Relaxed structures from a DFT study of the Σ35 (513)[11-2] symmetric tilt grain boundary in CsCl-type NiAl

They can include metastable forms and reference structures, such as a clean host or a free molecule. Learned potentials proposed many of the starting structures, and made any amorphous part.

One form of the boundary (50 Al and 50 Ni atoms), relaxed in r2SCAN:
100
Lattice="7.0148 0 0 -1.1691 6.9166 0 0 0 24.9608" pbc="T T T"
Ni 1.865 1.831 0.116
Al 1.892 6.578 0.304
Ni 3.06 4.419 0.54
Al 4.224 2.228 0.733
Ni 5.425 0.072 1.036
Al 5.414 4.796 1.252
Ni 6.53 2.569 1.451
Al 0.751 0.473 1.839
Ni 0.722 5.287 2.103
Al 1.842 3.078 2.235
Ni 3.114 0.917 2.417
Al 3.059 5.583 2.685
Ni 4.223 3.343 2.865
Al 5.574 1.198 3.316
Ni 5.438 5.872 3.409
Al -0.438 3.7 3.575
Al 2.806 2.166 4.53
Ni 1.724 4.436 4.54
Ni 3.979 0.028 4.606
Al 0.366 6.577 4.778
Al 4.129 4.562 4.979
Ni 0.472 2.051 5.231
Ni -0.685 4.34 5.75
Ni 5.077 6.671 5.776
Al 5.131 1.928 5.988
Ni 2.757 1.231 6.721
Al 2.721 5.994 6.66
Al 1.597 3.505 6.86
Ni 0.444 5.741 7.304
Al 0.447 0.947 7.448
Ni 6.32 3.073 7.808
Al 5.098 5.237 7.821
Ni 5.124 0.566 8.157
Al 3.926 2.72 8.377
Ni 2.774 4.852 8.738
Al 2.775 0.154 8.945
Ni 1.612 2.34 9.108
Al 0.434 4.497 9.406
Ni -0.752 6.652 9.613
Al 6.282 1.905 9.903
Ni 5.097 4.092 10.083
Al 3.953 6.268 10.362
Ni 3.934 1.523 10.594
Al 2.785 3.684 10.869
Ni 1.624 5.871 11.079
Al 1.6 1.128 11.32
Ni 0.415 3.306 11.575
Al -0.737 5.486 11.78
Ni 6.289 0.723 12.078
Al 5.118 2.888 12.315
Ni 3.981 5.086 12.596
Al 3.953 0.339 12.784
Ni 2.785 2.497 13.021
Al 1.621 4.688 13.214
Ni 0.421 6.844 13.517
Al 0.431 2.121 13.732
Ni -0.684 4.347 13.932
Al 5.095 6.443 14.32
Ni 5.124 1.629 14.583
Al 4.004 3.838 14.716
Ni 2.732 5.999 14.897
Al 2.786 1.334 15.165
Ni 1.622 3.574 15.346
Al 0.272 5.719 15.796
Ni 0.407 1.044 15.889
Al 6.283 3.217 16.055
Ni 4.122 2.481 17.02
Al 3.039 4.75 17.01
Ni 1.867 6.889 17.086
Al 5.48 0.34 17.259
Al 1.717 2.355 17.46
Ni 5.374 4.865 17.712
Ni 6.531 2.576 18.23
Ni 0.769 0.246 18.256
Al 0.715 4.988 18.469
Al 3.125 0.923 19.14
Ni 3.088 5.686 19.201
Al 4.249 3.411 19.341
Ni 5.402 1.176 19.785
Al 5.399 5.969 19.928
Al 0.748 1.679 20.301
Ni -0.474 3.844 20.288
Ni 0.721 6.351 20.637
Al 1.919 4.197 20.858
Ni 3.072 2.065 21.219
Al 3.071 6.763 21.426
Ni 4.234 4.577 21.589
Al 5.412 2.42 21.886
Ni 6.598 0.265 22.093
Al -0.437 5.011 22.383
Ni 0.749 2.825 22.563
Al 1.892 0.649 22.842
Ni 1.911 5.393 23.074
Al 3.061 3.232 23.349
Ni 4.221 1.046 23.559
Al 4.245 5.789 23.8
Ni 5.43 3.611 24.055
Al 6.583 1.431 24.26
Ni -0.444 6.193 24.558
Al 0.728 4.029 24.796

One form of the boundary (98 Al and 98 Ni atoms), relaxed in r2SCAN:
196
Lattice="7.0148 0 0 -2.3383 13.8333 0 0 0 24.3512" pbc="T T T"
Ni 6.032 5.092 0.232
Ni 4.859 12.008 0.255
Al 0.175 2.929 0.481
Al -0.998 9.849 0.521
Ni 1.3 0.733 0.783
Ni 0.132 7.66 0.802
Al 1.339 5.481 0.953
Al 0.17 12.392 0.981
Ni 2.5 3.279 1.135
Ni 1.338 10.202 1.169
Al 3.671 1.095 1.325
Al 2.507 8.022 1.357
Ni 3.739 5.908 1.674
Ni 2.555 12.81 1.701
Al 4.871 3.717 1.859
Al 3.7 10.625 1.907
Ni 5.982 1.475 2.051
Ni 4.814 8.416 2.115
Al -0.976 6.312 2.521
Al -2.134 13.23 2.514
Ni 0.159 4.206 2.79
Ni -1.024 11.105 2.845
Al 1.321 1.975 2.934
Al 0.123 8.881 2.966
Ni 1.396 6.723 3.096
Ni 0.238 13.64 3.104
Al 2.488 4.506 3.216
Al 1.316 11.382 3.291
Ni 3.713 2.225 3.364
Ni 2.518 9.137 3.416
Al 4.939 0.142 3.988
Ni 4.835 4.832 4.03
Al 3.758 7.043 3.968
Ni 3.671 11.794 4.029
Al 6.02 2.601 4.131
Al 4.841 9.524 4.293
Al 2.309 0.973 5.284
Al 3.424 3.448 5.328
Ni 2.284 5.66 5.297
Al 1.145 7.868 5.284
Ni 1.126 12.591 5.306
Al -0.164 5.347 5.424
Ni -0.018 10.071 5.367
Al 2.435 10.356 5.432
Al -1.318 12.201 5.436
Ni 0.992 3.151 5.463
Ni 5.682 7.551 5.796
Ni 6.828 0.763 5.894
Ni 3.482 12.174 6.541
Al 5.673 2.866 6.604
Ni 4.569 5.147 6.585
Ni 4.461 9.717 6.568
Al 4.538 0.316 6.843
Al 3.408 7.307 6.796
Ni 3.295 2.327 7.31
Ni 1.947 9.164 7.299
Al 2.165 4.575 7.377
Al 0.991 11.475 7.358
Ni -0.198 13.667 7.435
Ni 0.957 6.741 7.458
Al -0.388 8.972 7.632
Al 0.961 2.041 7.744
Ni -1.342 11.291 7.936
Ni -0.158 4.319 7.998
Al 5.676 6.434 8.235
Al 4.521 13.386 8.256
Ni 5.64 1.644 8.641
Al 3.341 10.717 8.637
Ni 4.423 8.497 8.679
Al 4.501 3.863 8.803
Ni 3.358 6.004 8.989
Ni 2.214 12.881 8.993
Al 3.315 1.187 9.326
Al 2.121 8.103 9.335
Ni 2.152 3.405 9.515
Ni 0.953 10.303 9.486
Al 0.99 5.61 9.72
Al -0.182 12.519 9.688
Ni 0.963 0.874 9.947
Ni -0.223 7.793 9.91
Al -0.185 3.044 10.218
Al -1.376 9.962 10.164
Ni 4.486 12.104 10.435
Ni 5.683 5.201 10.488
Al 5.663 0.437 10.753
Al 4.489 7.345 10.762
Ni 4.502 2.635 10.994
Ni 3.324 9.563 10.962
Al 2.164 11.72 11.15
Al 3.339 4.816 11.187
Ni 3.312 0.06 11.417
Ni 2.135 6.973 11.438
Al 2.154 2.224 11.693
Al 0.973 9.141 11.666
Ni 0.978 4.398 11.89
Ni -0.203 11.32 11.852
Al -0.191 6.591 12.125
Al -1.359 13.512 12.101
Ni -0.183 1.826 12.43
Ni -1.355 8.741 12.407
Al 5.675 3.984 12.697
Al 4.501 10.905 12.657
Ni 4.544 6.173 12.977
Ni 3.376 13.1 12.959
Al 3.337 8.352 13.129
Al 4.507 1.441 13.157
Ni 3.339 3.631 13.345
Ni 2.176 10.554 13.31
Al 2.169 5.811 13.533
Al 1.005 12.738 13.501
Ni 0.938 7.925 13.849
Ni 2.121 1.023 13.877
Al -0.195 10.117 14.035
Al 0.976 3.208 14.082
Ni -1.305 12.358 14.227
Ni -0.138 5.417 14.291
Al 6.81 0.603 14.69
Al 5.652 7.521 14.697
Ni 5.7 2.729 15.02
Ni 4.517 9.627 14.966
Al 4.553 4.952 15.142
Al 3.356 11.858 15.109
Ni 4.438 0.193 15.28
Ni 3.28 7.11 15.272
Al 2.189 9.327 15.392
Al 3.361 2.452 15.467
Ni 0.964 11.609 15.54
Ni 2.159 4.696 15.592
Al 0.918 6.79 16.143
Ni 1.006 2.04 16.205
Ni -0.158 9.001 16.205
Al -0.262 13.691 16.164
Al -1.343 11.232 16.307
Al -0.165 4.31 16.469
Ni 3.551 1.243 17.481
Ni 4.695 3.762 17.542
Al 3.532 5.966 17.46
Ni 2.393 8.173 17.472
Al 1.252 10.385 17.504
Al 2.367 12.861 17.46
Al 5.995 1.632 17.611
Al 2.242 3.477 17.608
Al 4.841 8.486 17.599
Ni 3.684 10.682 17.638
Ni -1.005 6.282 17.971
Ni -2.152 13.07 18.07
Ni 1.194 1.659 18.717
Ni 0.215 4.117 18.744
Ni 0.107 8.686 18.76
Al -0.997 10.967 18.779
Al 1.269 6.526 18.972
Al 0.138 13.518 19.019
Al 3.686 2.359 19.534
Ni 2.73 4.669 19.474
Ni 1.382 11.507 19.486
Ni 4.875 0.166 19.611
Ni 3.72 7.092 19.633
Al 2.512 9.258 19.553
Al 5.065 4.861 19.808
Al 3.716 11.793 19.92
Ni 6.019 2.543 20.111
Ni 4.834 9.514 20.173
Al 0.155 0.447 20.432
Al -0.999 7.399 20.41
Al 1.335 3.117 20.812
Ni -0.963 12.19 20.817
Ni 0.253 5.336 20.855
Al 0.176 9.97 20.978
Ni 2.462 0.952 21.168
Ni 1.318 7.83 21.165
Al 2.555 5.73 21.51
Al 1.362 12.646 21.502
Ni 3.723 3.53 21.661
Ni 2.524 10.429 21.691
Al 4.859 1.314 21.863
Al 3.686 8.224 21.896
Ni 4.899 6.04 22.086
Ni 3.713 12.959 22.122
Al 6.052 3.871 22.34
Al 4.861 10.789 22.394
Ni 0.19 1.729 22.61
Ni -1.006 8.633 22.664
Al 0.188 6.488 22.937
Al -0.987 13.397 22.929
Ni 1.352 4.27 23.137
Ni 0.175 11.198 23.17
Al 2.513 2.113 23.325
Al 1.337 9.017 23.363
Ni 2.542 6.86 23.614
Ni 1.365 13.773 23.592
Al 3.704 4.693 23.842
Al 2.523 11.609 23.868
Ni 4.879 2.514 24.028
Ni 3.699 9.435 24.065
Al 6.035 0.321 24.277
Al 4.867 7.242 24.301

One form of the boundary (98 Al and 98 Ni atoms), relaxed in r2SCAN:
196
Lattice="14.0295 0 0 -1.1691 6.9166 0 0 0 24.3534" pbc="T T T"
Al 10.923 3.127 0.018
Al 3.896 3.152 0.084
Ni 12.093 0.939 0.273
Ni 5.056 0.957 0.316
Al 5.068 5.696 0.501
Al 12.091 5.681 0.469
Ni 13.249 3.513 0.716
Ni 6.226 3.53 0.753
Al 0.421 1.359 1.003
Al 7.424 1.358 0.993
Ni 0.398 6.112 1.203
Ni 7.429 6.1 1.175
Al 1.565 3.901 1.42
Al 8.585 3.895 1.398
Ni 2.738 1.745 1.738
Ni 9.769 1.741 1.675
Al 9.754 6.5 1.947
Al 2.716 6.519 2
Ni 10.888 4.313 2.195
Ni 3.879 4.361 2.269
Al 12.106 2.145 2.44
Al 5.074 2.161 2.481
Ni 12.094 6.858 2.649
Ni 5.046 6.859 2.681
Al 13.232 4.636 2.818
Al 6.231 4.662 2.844
Ni 0.453 2.533 3.195
Ni 7.459 2.54 3.159
Al 8.581 0.395 3.38
Al 1.603 0.372 3.512
Ni 1.501 5.07 3.493
Ni 8.557 5.086 3.529
Al 2.761 3.018 3.933
Al 9.782 2.98 3.909
Ni 3.93 0.92 4.234
Ni 10.946 0.863 4.159
Al 10.87 5.483 4.405
Al 3.744 5.534 4.529
Ni 5.053 3.312 4.727
Ni 12.088 3.275 4.707
Al 6.263 1.123 4.802
Al 13.272 1.099 4.793
Ni -0.886 5.72 4.848
Ni 6.148 5.766 4.871
Al 7.457 3.764 5.327
Al 0.509 3.869 5.38
Ni 8.719 1.716 5.61
Ni 1.684 1.795 5.612
Ni 1.547 6.282 5.609
Al 8.6 6.325 5.558
Ni 9.738 4.209 6.254
Ni 2.799 4.131 6.384
Al 3.921 1.839 6.714
Ni 11.002 6.605 6.725
Al -0.517 6.897 6.744
Al 7.555 0.001 6.83
Al 10.96 1.899 6.772
Ni 13.405 2.213 6.848
Ni 3.994 6.624 6.759
Ni 6.373 2.207 6.879
Al 5.261 4.427 6.888
Al 12.24 4.428 6.87
Al 1.903 6.082 7.884
Al 8.953 6.035 8.026
Ni 1.905 1.426 8.125
Ni 8.942 1.354 8.163
Al 0.832 3.6 8.189
Al 7.869 3.573 8.192
Ni -0.406 5.679 8.751
Ni 6.636 5.675 8.8
Al 6.568 1.036 8.936
Al 13.591 1.011 8.883
Ni 12.498 3.248 9.05
Ni 5.498 3.276 9.075
Al 4.219 5.436 9.19
Al 11.251 5.41 9.237
Ni 4.225 0.733 9.346
Ni 11.273 0.729 9.369
Al 3.121 2.865 9.633
Al 10.136 2.832 9.674
Ni 1.884 4.965 10.046
Ni 8.912 4.918 10.119
Al 8.968 0.239 10.314
Al 1.937 0.257 10.259
Ni 0.801 2.444 10.459
Ni 7.825 2.43 10.499
Al 6.6 4.55 10.843
Al -0.424 4.558 10.805
Ni 5.426 6.736 11.021
Ni 12.435 6.736 11.005
Al 5.425 2.023 11.2
Al 12.449 2.008 11.199
Ni 4.219 4.208 11.357
Ni 11.243 4.178 11.39
Al 3.086 6.392 11.646
Al 10.117 6.373 11.689
Ni 3.099 1.637 11.904
Ni 10.13 1.617 11.947
Al 1.938 3.79 12.194
Al 8.965 3.764 12.26
Ni 0.768 5.977 12.449
Ni 7.805 5.96 12.493
Al 0.769 1.236 12.646
Al 7.793 1.221 12.678
Ni -0.389 3.403 12.893
Ni 6.635 3.386 12.93
Al 5.436 5.559 13.17
Al 12.44 5.557 13.179
Ni 5.431 0.816 13.352
Ni 12.462 0.804 13.379
Al 4.275 3.022 13.575
Al 11.296 3.016 13.596
Ni 3.091 5.176 13.852
Ni 10.122 5.171 13.915
Al 3.106 0.417 14.124
Al 10.144 0.398 14.177
Ni 1.973 2.603 14.371
Ni 8.981 2.555 14.445
Al 0.754 4.772 14.617
Al 7.787 4.756 14.658
Ni 0.766 0.058 14.826
Ni 7.814 0.057 14.858
Al -0.372 2.281 14.994
Al 6.63 2.254 15.021
Ni 5.401 4.377 15.336
Ni 12.407 4.384 15.372
Al 4.28 6.522 15.556
Ni 4.303 1.831 15.705
Ni 11.359 1.846 15.67
Al 11.257 6.545 15.688
Al 3.078 3.937 16.086
Al 10.099 3.899 16.109
Ni 1.914 6.054 16.336
Ni 8.93 5.997 16.411
Al 1.99 1.433 16.582
Al 9.117 1.383 16.705
Ni 0.772 3.642 16.884
Ni 7.807 3.605 16.904
Ni 6.712 1.15 17.048
Ni 13.746 1.196 17.024
Al -0.411 5.818 16.97
Al 6.598 5.794 16.978
Al 5.404 3.152 17.504
Al 12.351 3.048 17.557
Al 4.26 0.592 17.734
Ni 11.314 0.635 17.786
Ni 11.176 5.122 17.789
Ni 4.141 5.201 17.786
Ni 3.122 2.707 18.431
Ni 10.062 2.786 18.561
Al 13.377 0.019 18.92
Ni 1.858 0.312 18.902
Ni 8.866 0.293 18.936
Al 1.9 5.018 18.949
Al 8.939 5.078 18.891
Al 0.62 2.489 19.047
Ni -0.545 4.704 19.025
Al 5.305 6.916 19.007
Al 7.599 2.489 19.065
Ni 6.487 4.71 19.056
Al 10.957 0.834 20.061
Al 3.907 0.882 20.203
Ni 10.955 5.49 20.302
Ni 3.919 5.563 20.339
Al 4.991 3.344 20.369
Al 12.028 3.317 20.366
Ni 13.266 1.238 20.928
Ni 6.224 1.241 20.977
Al -0.731 5.906 21.06
Al 6.292 5.881 21.113
Ni 0.363 3.669 21.227
Ni 7.362 3.641 21.252
Al 1.609 1.507 21.414
Al 8.641 1.48 21.367
Ni 1.588 6.188 21.545
Ni 8.635 6.184 21.523
Al 9.739 4.052 21.809
Al 2.724 4.084 21.851
Ni 10.976 1.951 22.223
Ni 3.948 1.999 22.295
Al 10.924 6.659 22.435
Al 3.893 6.677 22.491
Ni 12.059 4.472 22.636
Ni 5.035 4.487 22.676
Al 6.26 2.367 23.02
Al 13.284 2.359 22.981
Ni 0.426 0.181 23.182
Ni 7.434 0.18 23.197
Al 0.412 4.908 23.376
Al 7.435 4.894 23.376
Ni 8.641 2.709 23.534
Ni 1.618 2.738 23.567
Al 9.774 0.524 23.822
Al 2.743 0.544 23.865
Ni 2.731 5.299 24.124
Ni 9.761 5.28 24.081

One form of the boundary (50 Al and 50 Ni atoms), relaxed in r2SCAN:
100
Lattice="7.0148 0 0 -1.1691 6.9166 0 0 0 24.9681" pbc="T T T"
Al 0.111 1.963 0.166
Ni 0.096 6.706 0.368
Al 1.278 4.533 0.635
Ni 2.468 2.347 0.844
Al 3.62 0.156 1.063
Ni 3.618 4.915 1.327
Al 4.797 2.747 1.577
Ni 5.949 0.572 1.85
Al 5.968 5.303 2.011
Ni 0.08 3.15 2.365
Al 1.28 0.994 2.556
Ni 1.283 5.717 2.86
Al 2.44 3.532 2.985
Ni 3.614 1.319 3.168
Al 3.613 6.13 3.548
Ni 4.845 3.991 3.761
Al 5.945 1.704 4.099
Ni -1.032 6.442 4.073
Al 0.146 4.371 4.615
Ni 1.26 2.237 4.752
Ni 2.521 4.681 5.114
Al 1.226 6.907 5.078
Al 3.571 2.516 5.19
Al 4.861 5.322 6.019
Ni 5.84 3.078 6.121
Ni 0.044 0.706 6.151
Al 4.764 1.042 6.947
Al 1.017 2.959 7.331
Ni 3.494 3.463 7.251
Al 2.215 5.566 7.302
Ni 2.322 0.858 7.424
Ni -0.21 5.101 7.848
Al 6.92 0.375 8.386
Ni 5.775 2.642 8.539
Al 4.572 4.797 8.818
Ni 4.508 0.006 9.095
Al 3.412 2.184 9.24
Ni 2.184 4.333 9.388
Al 1.013 6.53 9.642
Ni 1.076 1.862 9.862
Al -0.107 3.999 10.148
Ni 5.716 6.131 10.487
Al 5.743 1.418 10.683
Ni 4.575 3.572 10.971
Al 3.363 5.732 11.18
Ni 3.384 1.008 11.388
Al 2.216 3.189 11.623
Ni 1.021 5.36 11.853
Al 1.059 0.63 12.102
Ni -0.113 2.799 12.358
Al 5.735 4.954 12.65
Ni 5.75 0.21 12.852
Al 4.568 2.384 13.119
Ni 3.377 4.57 13.328
Al 2.225 6.761 13.547
Ni 2.227 2.002 13.811
Al 1.049 4.17 14.061
Ni -0.103 6.345 14.334
Al -0.122 1.614 14.495
Ni 5.766 3.767 14.849
Al 4.566 5.923 15.04
Ni 4.563 1.2 15.344
Al 3.406 3.384 15.469
Ni 2.231 5.597 15.652
Al 2.233 0.787 16.032
Ni 1 2.925 16.245
Ni 6.878 0.474 16.557
Al -0.1 5.212 16.583
Al 5.7 2.546 17.099
Ni 4.585 4.68 17.236
Al 4.62 0.01 17.562
Ni 3.325 2.236 17.598
Al 2.274 4.4 17.674
Al 0.985 1.595 18.503
Ni 0.005 3.839 18.606
Ni 5.802 6.211 18.635
Al 1.081 5.875 19.431
Ni 2.351 3.454 19.735
Al 3.631 1.351 19.786
Al 4.829 3.957 19.815
Ni 3.524 6.058 19.908
Ni 6.056 1.816 20.332
Al -1.075 6.542 20.87
Ni 0.071 4.275 21.023
Al 1.273 2.12 21.302
Ni 1.338 6.91 21.58
Al 2.434 4.732 21.724
Ni 3.662 2.583 21.872
Al 4.833 0.387 22.126
Ni 4.77 5.054 22.347
Al 5.953 2.918 22.632
Ni 0.13 0.786 22.971
Al 0.103 5.498 23.167
Ni 1.271 3.344 23.455
Al 2.483 1.185 23.665
Ni 2.461 5.909 23.872
Al 3.63 3.728 24.107
Ni 4.825 1.556 24.337
Al 4.787 6.287 24.586
Ni 5.958 4.118 24.842

One form of the boundary (48 Al and 48 Ni atoms), relaxed in r2SCAN:
96
Lattice="7.0148 0 0 -1.1691 6.9166 0 0 0 23.962" pbc="T T T"
Al 4.479 2.679 0.057
Ni 5.658 0.526 0.304
Al 5.656 5.273 0.59
Ni -0.21 3.086 0.781
Al 0.99 0.931 1.08
Ni 0.991 5.654 1.298
Al 2.134 3.424 1.483
Ni 3.345 1.283 1.787
Al 3.335 6.071 2.034
Ni 4.465 3.833 2.234
Al 5.684 1.714 2.5
Ni 5.7 6.545 2.811
Al -0.185 4.272 2.958
Ni 0.995 2.057 3.355
Al 1.017 6.793 3.477
Ni 2.116 4.531 3.579
Al 3.336 2.477 3.999
Ni 4.589 0.427 4.256
Al 4.511 5.11 4.262
Ni 5.637 2.996 4.559
Ni -0.154 5.322 5.231
Al 6.858 0.652 5.265
Ni 2.27 0.914 5.615
Al 1.178 3.16 5.628
Al 2.285 5.654 5.594
Ni 6.111 2.506 6.754
Al 4.963 4.729 6.785
Ni 4.964 0.06 6.918
Al 3.714 2.232 7.055
Ni 2.596 4.394 7.573
Al 1.312 6.638 7.732
Ni 1.379 1.909 7.903
Al 0.23 4.071 8.149
Ni -0.977 6.196 8.438
Al 6.046 1.386 8.744
Ni 4.869 3.581 8.909
Al 3.714 5.828 9.138
Ni 3.683 1.082 9.362
Al 2.528 3.216 9.666
Ni 1.363 5.42 9.852
Al 1.358 0.681 10.117
Ni 0.185 2.838 10.341
Al 6.042 5.013 10.586
Ni 6.039 0.254 10.906
Al 4.862 2.437 11.099
Ni 3.719 4.636 11.299
Al 2.519 6.802 11.566
Ni 2.506 2.051 11.849
Al 1.367 4.237 12.038
Ni 0.187 6.39 12.285
Al 0.189 1.644 12.571
Ni 6.056 3.831 12.762
Al 4.855 5.986 13.061
Ni 4.855 1.263 13.279
Al 3.712 3.492 13.464
Ni 2.501 5.634 13.768
Al 2.511 0.846 14.015
Ni 1.38 3.083 14.215
Al 0.161 5.203 14.481
Ni 0.146 0.372 14.792
Al 6.031 2.644 14.939
Ni 4.85 4.86 15.336
Al 4.829 0.124 15.458
Ni 3.73 2.386 15.56
Al 2.51 4.44 15.98
Al 1.334 1.807 16.243
Ni 1.257 6.49 16.237
Ni 0.209 3.921 16.54
Ni 6 1.595 17.212
Al -1.013 6.264 17.246
Al 3.561 1.262 17.575
Al 4.667 3.756 17.609
Ni 3.576 6.003 17.596
Ni -0.265 4.411 18.735
Al 0.882 2.187 18.766
Ni 0.882 6.856 18.899
Al 2.132 4.684 19.036
Ni 3.249 2.523 19.554
Al 4.533 0.279 19.713
Ni 4.467 5.008 19.884
Al 5.615 2.845 20.13
Ni 6.822 0.721 20.419
Al -0.201 5.531 20.725
Ni 0.977 3.336 20.89
Al 2.132 1.089 21.119
Ni 2.163 5.835 21.343
Al 3.317 3.701 21.647
Ni 4.483 1.497 21.833
Al 4.488 6.236 22.098
Ni 5.66 4.078 22.322
Al -0.197 1.904 22.567
Ni -0.193 6.662 22.887
Al 0.984 4.479 23.08
Ni 2.127 2.28 23.28
Al 3.326 0.115 23.547
Ni 3.34 4.866 23.83

One form of the boundary (50 Al and 50 Ni atoms), relaxed in r2SCAN:
100
Lattice="7.0148 0 0 -1.1691 6.9166 0 0 0 24.8975" pbc="T T T"
Al 4.94 3.908 0.057
Ni 6.134 1.762 0.305
Al -0.899 6.533 0.615
Ni 0.249 4.339 0.808
Al 1.451 2.165 1.06
Ni 1.457 6.901 1.307
Al 2.6 4.689 1.495
Ni 3.791 2.528 1.782
Al 4.955 0.391 2.01
Ni 4.913 5.076 2.239
Al 6.127 2.958 2.504
Ni 0.299 0.875 2.807
Al 0.257 5.529 2.967
Ni 1.432 3.328 3.322
Al 2.625 1.147 3.487
Ni 2.56 5.805 3.605
Al 3.784 3.719 3.986
Ni 5.005 1.65 4.216
Al 4.948 6.351 4.265
Ni 6.079 4.235 4.587
Al 0.292 1.927 5.164
Ni 0.325 6.563 5.194
Al 3.895 0.016 5.631
Al 1.702 4.444 5.603
Ni 2.745 2.184 5.681
Ni -0.271 3.779 6.78
Al 5.552 6.004 6.774
Ni 5.467 1.368 6.871
Al 4.327 3.559 7
Ni 0.929 1.071 7.414
Ni 3.262 5.726 7.603
Al 3.234 1.1 7.836
Ni 2.033 3.356 7.916
Al 0.837 5.565 8.069
Al -0.283 2.67 8.757
Ni 5.542 4.849 8.916
Al 5.684 0.229 9.096
Ni 4.406 2.389 9.429
Al 3.229 4.541 9.663
Ni 2.117 6.733 9.892
Al 2.015 1.988 10.059
Ni 0.874 4.214 10.276
Al -0.266 6.358 10.55
Ni 6.724 1.57 10.925
Al 5.576 3.765 11.106
Ni 4.429 5.958 11.297
Al 4.391 1.199 11.579
Ni 3.235 3.378 11.797
Al 2.063 5.552 12.046
Ni 2.036 0.814 12.254
Al 0.906 3.009 12.505
Ni -0.288 5.155 12.754
Al 6.744 0.383 13.063
Ni 5.597 2.578 13.257
Al 4.395 4.751 13.509
Ni 4.389 0.016 13.755
Al 3.246 2.228 13.944
Ni 2.054 4.388 14.231
Al 0.89 6.526 14.459
Ni 0.932 1.841 14.688
Al -0.281 3.958 14.953
Ni 5.546 6.042 15.255
Al 5.589 1.387 15.416
Ni 4.414 3.589 15.771
Al 3.221 5.769 15.936
Ni 3.286 1.112 16.054
Al 2.062 3.198 16.435
Al 0.898 0.566 16.714
Ni 0.84 5.266 16.665
Ni -0.233 2.681 17.036
Ni 5.52 0.354 17.643
Al 5.554 4.99 17.613
Al 4.144 2.473 18.051
Ni 3.101 4.733 18.13
Al 1.95 6.901 18.08
Al 0.293 0.913 19.223
Ni 6.116 3.137 19.229
Ni 0.379 5.548 19.319
Al 1.519 3.357 19.448
Ni 4.917 5.846 19.863
Ni 2.583 1.19 20.052
Al 2.612 5.817 20.285
Ni 3.813 3.56 20.365
Al 5.008 1.352 20.517
Al 6.129 4.247 21.205
Ni 0.303 2.068 21.365
Al 0.162 6.687 21.544
Ni 1.44 4.527 21.877
Al 2.617 2.376 22.111
Ni 3.728 0.183 22.341
Al 3.831 4.929 22.507
Ni 4.972 2.703 22.724
Al 6.111 0.558 22.999
Ni -0.879 5.346 23.374
Al 0.269 3.152 23.554
Ni 1.416 0.958 23.746
Al 1.454 5.718 24.028
Ni 2.611 3.539 24.246
Al 3.783 1.364 24.494
Ni 3.81 6.103 24.703

The cleaved cell (50 Al and 50 Ni atoms), relaxed in r2SCAN:
100
Lattice="7.0148 0 0 -1.1691 6.9166 0 0 0 37.9608" pbc="T T F"
Al 2.673 2.381 7.018
Ni 3.853 0.188 7.075
Al 4.058 4.798 7.102
Ni 1.648 4.601 7.387
Al 0.303 6.729 7.453
Ni 0.482 2.155 7.882
Ni 6.216 4.339 8.021
Al 5.112 1.992 8.25
Ni 5.03 6.673 8.233
Al 2.745 6.012 9.072
Ni 2.792 1.257 9.218
Al 1.656 3.488 9.454
Ni 0.45 5.651 9.708
Al 0.46 0.922 9.912
Ni 6.327 3.084 10.174
Al 5.104 5.219 10.221
Ni 5.119 0.569 10.587
Al 3.959 2.713 10.812
Ni 2.796 4.863 11.19
Al 2.78 0.126 11.381
Ni 1.627 2.309 11.61
Al 0.445 4.47 11.851
Ni -0.749 6.622 12.02
Al 6.294 1.904 12.316
Ni 5.113 4.094 12.499
Al 3.969 6.268 12.8
Ni 3.952 1.515 13.027
Al 2.807 3.676 13.312
Ni 1.643 5.852 13.516
Al 1.614 1.1 13.766
Ni 0.434 3.286 14.011
Al -0.722 5.474 14.21
Ni 6.3 0.717 14.505
Al 5.135 2.878 14.747
Ni 3.997 5.07 15.031
Al 3.97 0.325 15.219
Ni 2.808 2.483 15.459
Al 1.637 4.676 15.651
Ni 0.432 6.833 15.951
Al 0.444 2.107 16.166
Ni -0.668 4.333 16.359
Al 5.109 6.434 16.746
Ni 5.13 1.615 17.027
Al 4.019 3.829 17.15
Ni 2.746 5.989 17.334
Al 2.797 1.32 17.6
Ni 1.637 3.563 17.785
Al 0.282 5.704 18.227
Ni 0.421 1.028 18.319
Al 6.296 3.203 18.484
Ni 4.128 2.474 19.445
Al 3.051 4.74 19.446
Ni 1.877 6.874 19.521
Al 5.489 0.337 19.687
Al 1.728 2.34 19.895
Ni 5.385 4.86 20.132
Ni 0.777 0.235 20.687
Ni 6.542 2.568 20.657
Al 0.723 4.977 20.898
Al 3.142 0.912 21.572
Ni 3.104 5.673 21.638
Al 4.269 3.399 21.764
Ni 5.42 1.161 22.219
Al 5.416 5.957 22.36
Al 0.763 1.665 22.728
Ni -0.453 3.826 22.722
Ni 0.739 6.336 23.064
Al 1.932 4.182 23.281
Ni 3.088 2.054 23.647
Al 3.085 6.755 23.857
Ni 4.242 4.564 24.002
Al 5.423 2.403 24.307
Ni 6.616 0.255 24.533
Al -0.432 5.003 24.806
Ni 0.761 2.812 24.994
Al 1.904 0.641 25.264
Ni 1.908 5.386 25.491
Al 3.064 3.227 25.781
Ni 4.226 1.047 25.997
Al 4.237 5.776 26.212
Ni 5.411 3.601 26.437
Al 6.581 1.442 26.706
Ni -0.454 6.205 26.973
Al 0.729 4.02 27.204
Ni 1.857 1.831 27.474
Al 1.895 6.57 27.688
Ni 3.04 4.404 27.945
Al 4.249 2.234 28.136
Ni 5.424 0.055 28.365
Al 5.394 4.778 28.571
Ni -0.392 2.609 28.878
Al 0.763 0.453 29.28
Ni 0.738 5.207 29.402
Ni 3.135 0.874 29.741
Al 1.917 3.01 29.719
Ni 4.264 3.368 30.225
Al 3.023 5.566 30.176
Al 5.379 1.213 30.577
Ni 5.295 5.899 30.609
Al -0.556 3.878 30.943
